Relaxed structures from a DFT study of these cases:
- rutile TiO2 with 1 Be for Ti and 2 interstitial H in 8 formula units; lowest arrangement found, stress-free
- anatase TiO2 with 1 Be for Ti and 2 interstitial H in 8 formula units; lowest arrangement found, stress-free

They can include metastable forms, forms that only their symmetry keeps from distorting, and reference structures, such as a clean host or a free molecule. Many lattices were held, and may come from another functional. Learned potentials proposed many of the starting structures, and made any amorphous part.

A crystal, started in the rutile structure (1 Be, 2 H, 16 O and 7 Ti atoms), loosely relaxed in PBEsol with the lattice free:
26
Lattice="4.5223 4.6844 0.0035 4.6083 -4.7702 -0.0106 -4.5607 0.0339 -5.8414" pbc="T T T"
O 1.405 1.516 -5.809
O 1.426 -3.253 -5.702
O -1.242 -1.43 -5.745
O -1.308 3.269 -5.737
Ti 4.7 -0.05 -5.513
O 3.627 0.897 -4.354
Ti 2.494 -2.435 -4.307
O 1.054 -0.797 -4.301
O -0.888 0.9 -4.291
Ti 2.462 2.272 -4.337
O 0.954 3.755 -4.237
Ti 0.073 -0.04 -2.955
H 4.931 1.395 -2.881
O 1.373 -3.079 -2.835
O 3.417 -1.652 -2.801
Be 5.019 -1.556 -2.812
O 1.221 1.68 -2.797
O 3.322 3.18 -2.822
O 3.548 -3.962 -1.38
Ti 2.298 -2.111 -1.358
O 5.632 -0.956 -1.416
O 1.033 -0.753 -1.365
H 7.273 0.131 -1.373
O 3.633 0.882 -1.269
Ti 2.45 2.209 -1.324
Ti 4.769 -0.027 -0.103

A crystal, started in the rutile structure (1 Be, 2 H, 16 O and 7 Ti atoms), loosely relaxed in PBEsol with the lattice free:
26
Lattice="4.6713 4.6101 0.001 4.6583 -4.5971 0.0417 -4.6922 0.0197 -5.8613" pbc="T T T"
Ti -0.085 0.047 -5.782
O -3.218 1.445 -5.846
O 1.572 1.394 -5.83
H 2.537 -0.922 -5.197
Be 0.88 -2.575 -4.37
O 0.877 -0.985 -4.418
O 4.062 1.162 -4.372
Ti 2.436 2.284 -4.388
O 0.976 3.697 -4.395
O -0.693 0.987 -4.345
H 3.627 -2.049 -3.593
Ti -0.01 -0.03 -2.961
O 1.464 -3.153 -2.94
O 3.415 -1.357 -2.896
O 1.582 1.392 -2.923
O 3.298 3.268 -2.895
Ti 4.873 -0.033 -2.814
O 3.867 -3.646 -1.453
Ti 2.413 -2.413 -1.499
O 1.005 -0.914 -1.461
O 5.686 -0.867 -1.408
O 3.849 0.949 -1.445
Ti 2.384 2.214 -1.415
Ti 0.207 -0.07 -0.056
O 3.279 -1.33 -0.011
O 7.947 -1.198 0.02

A crystal, started in the rutile structure (1 Be, 2 H, 16 O and 7 Ti atoms), loosely relaxed in PBEsol with the lattice free:
26
Lattice="4.6283 4.7233 0.0429 4.5761 -4.6709 0.0024 -4.6313 -0.0522 -5.8506" pbc="T T T"
Ti -0.037 -0.076 -5.741
O -1.358 3.099 -5.652
H -0.964 2.284 -5.228
O 1.008 -0.802 -4.352
O 3.472 0.622 -4.368
O -0.976 0.726 -4.383
Ti 2.184 2.279 -4.385
Be 2.588 -0.831 -4.304
O 0.956 3.753 -4.338
H 2.021 -3.554 -3.679
O 1.367 -3.378 -2.94
O 3.194 -1.41 -2.896
Ti -0.163 -0.185 -2.919
O 1.358 1.424 -2.872
O 3.246 3.136 -2.926
Ti 4.63 -0.034 -2.79
O 3.613 -3.886 -1.465
Ti 2.352 -2.319 -1.511
O 0.891 -1.001 -1.471
O 5.545 -0.943 -1.414
O 3.733 0.904 -1.425
Ti 2.209 2.223 -1.429
O 1.33 1.348 -0.09
O 3.253 -1.538 -0.007
Ti 0.131 0.035 -0.037
O 5.958 1.481 0.02

A crystal, started in the rutile structure (1 Be, 2 H, 16 O and 7 Ti atoms), loosely relaxed in PBEsol with the lattice free:
26
Lattice="4.673 4.5956 -0.0508 4.6803 -4.6031 0.0081 -4.6492 0.0416 -5.8277" pbc="T T T"
Ti 0.029 4.549 -5.869
O 1.493 1.449 -5.821
O 0.999 -0.936 -4.384
O 4.019 1.009 -4.402
O -0.58 1.126 -4.416
Be 0.901 2.012 -4.412
O 0.901 3.617 -4.406
Ti 2.417 -2.318 -4.299
H 3.835 1.97 -4.213
H 2.599 3.639 -3.631
O 1.457 1.44 -2.968
O 3.329 3.322 -3.035
O 1.631 -3.244 -2.932
O 3.336 -1.336 -2.941
Ti 4.733 -0.082 -2.896
Ti 0.208 -0.013 -2.852
O 3.896 0.979 -1.551
O 0.983 -0.926 -1.47
O 5.714 -0.886 -1.5
Ti 2.434 2.181 -1.495
O 3.892 -3.68 -1.424
Ti 2.44 -2.406 -1.263
O 3.366 -1.274 -0.15
O 3.318 3.244 -0.074
Ti 4.756 -0.138 -0.029
O 1.604 1.353 -0.045

A crystal, started in the rutile structure (1 Be, 2 H, 16 O and 7 Ti atoms), loosely relaxed in PBEsol with the lattice free:
26
Lattice="4.5649 4.6661 -0.0466 4.6308 -4.732 0.0206 -4.581 0.076 -5.8282" pbc="T T T"
O 1.377 1.539 -5.852
Ti 2.413 -2.283 -4.52
Ti 2.259 2.527 -4.454
O 3.629 0.927 -4.449
O -0.901 1.078 -4.421
O 0.947 3.946 -4.437
O 0.977 -0.768 -4.237
H 1.407 0.04 -3.829
H -0.23 1.271 -3.695
Ti 4.53 0.086 -3.134
O 3.273 -1.425 -2.957
O 1.315 1.606 -3.045
O 3.302 3.129 -2.951
O 1.205 -2.961 -2.945
Be 0.322 -1.502 -2.871
Ti 2.132 2.405 -1.621
Ti 2.446 -2.349 -1.474
O 0.926 -0.935 -1.48
O 5.552 -0.837 -1.509
O 3.634 0.903 -1.487
O 3.617 -3.724 -1.395
Ti -0.015 0.038 -0.259
Ti 4.588 0.087 -0.184
O 7.799 -1.425 -0.054
O 5.988 -3.227 -0.023
O 3.266 -1.386 -0.009

A crystal, started in the rutile structure (1 Be, 2 H, 16 O and 7 Ti atoms), loosely relaxed in PBEsol with the lattice free:
26
Lattice="4.6567 4.6176 0.0075 4.6497 -4.6106 -0.057 -4.6217 -0.0452 -5.8368" pbc="T T T"
Ti 0.04 -4.572 -5.851
O 1.323 -3.113 -5.812
O -1.469 -1.35 -5.797
O 3.152 -1.248 -5.817
O 1.369 1.449 -5.817
Ti 2.405 -2.151 -4.414
Ti 2.143 2.317 -4.408
O 0.757 -0.866 -4.322
O 3.678 1.038 -4.264
O -0.97 1.051 -4.296
O 0.901 3.791 -4.309
H 3.405 0.307 -3.636
H 5.039 1.52 -3.142
Ti -0.089 0.07 -2.967
O 1.348 -3.257 -2.933
O 3.004 -1.265 -2.914
Be 6.104 -0.268 -2.921
O 1.38 1.434 -2.88
O 2.931 3.506 -2.843
O 3.675 -3.55 -1.451
O 5.514 -0.8 -1.498
Ti 2.412 -2.155 -1.442
O 0.764 -0.83 -1.394
Ti 2.268 2.27 -1.389
O 3.638 1.121 -1.265
Ti 4.634 0.042 -0.164

A crystal, started in the rutile structure (1 Be, 2 H, 16 O and 7 Ti atoms), relaxed in PBEsol with the lattice free:
26
Lattice="4.5653 4.6831 -0.0181 4.6173 -4.7352 0.034 -4.6015 0.0592 -5.8543" pbc="T T T"
Be 0.326 -1.394 -5.833
O 0.941 4.039 -4.469
Ti 2.425 -2.276 -4.39
O 0.915 -0.84 -4.422
O 3.65 1.007 -4.421
O -1.007 1.089 -4.372
Ti 2.183 2.702 -4.416
Ti 0.039 0.182 -3.181
O 3.27 -1.304 -2.958
Ti 4.554 0.275 -2.999
O 1.33 1.656 -3.015
O 3.194 3.406 -2.978
O 1.393 -3.086 -2.897
O 3.61 1.048 -1.597
Ti 2.416 2.363 -1.571
O 3.639 -3.727 -1.495
Ti 2.292 -2.031 -1.524
O 0.988 -0.676 -1.497
O 5.57 -0.744 -1.34
H 6.038 0.048 -0.955
Ti 4.483 -4.542 -0.128
H 4.912 1.578 -0.083
O 5.899 1.646 -0.08
O 3.264 3.322 -0.059
O 5.807 -2.93 -0.041
O 3.333 -1.518 -0.021

A crystal, started in the rutile structure (1 Be, 2 H, 16 O and 7 Ti atoms), relaxed in r2SCAN+rVV10 with the lattice free:
26
Lattice="4.5537 4.6772 -0.0112 4.6055 -4.7292 0.0273 -4.5899 0.0505 -5.8695" pbc="T T T"
Be 0.32 -1.376 -5.849
O 0.942 4.04 -4.473
Ti 2.417 -2.282 -4.4
O 0.918 -0.832 -4.446
O 3.628 1.001 -4.431
O -1.015 1.073 -4.385
Ti 2.182 2.694 -4.419
Ti 0.038 0.172 -3.19
O 3.269 -1.314 -2.966
Ti 4.535 0.27 -3.006
O 1.317 1.656 -3.021
O 3.194 3.391 -2.976
O 1.377 -3.077 -2.906
O 3.588 1.025 -1.593
Ti 2.408 2.344 -1.564
O 3.617 -3.724 -1.498
Ti 2.289 -2.031 -1.524
O 0.987 -0.667 -1.507
O 5.559 -0.749 -1.355
H 6.064 0.013 -1.004
Ti 4.471 -4.537 -0.132
H 4.911 1.568 -0.063
O 5.881 1.66 -0.066
O 3.26 3.313 -0.057
O 5.787 -2.922 -0.041
O 3.327 -1.502 -0.024

A crystal, started in the rutile structure (1 Be, 2 H, 16 O and 7 Ti atoms), relaxed in LDA with the lattice free:
26
Lattice="4.5256 4.6368 -0.019 4.5595 -4.6712 0.0328 -4.5512 0.05 -5.808" pbc="T T T"
Be 0.324 -1.368 -5.79
Ti 2.389 -2.245 -4.361
O 0.913 -0.828 -4.391
O 3.6 1.014 -4.386
O -0.986 1.069 -4.357
Ti 2.181 2.649 -4.387
O 0.936 3.993 -4.447
Ti 0.036 0.178 -3.145
Ti 4.509 0.266 -2.972
O 1.314 1.642 -2.987
O 3.169 3.377 -2.958
O 1.375 -3.053 -2.882
O 3.243 -1.284 -2.939
O 3.58 1.041 -1.575
Ti 2.392 2.35 -1.557
O 3.587 -3.668 -1.489
Ti 2.281 -2.024 -1.515
O 0.976 -0.669 -1.489
O 5.517 -0.711 -1.327
H 5.958 0.097 -0.925
Ti 4.44 -4.487 -0.12
H 4.838 1.56 -0.076
O 5.831 1.625 -0.086
O 3.239 3.293 -0.06
O 5.734 -2.885 -0.046
O 3.298 -1.488 -0.022
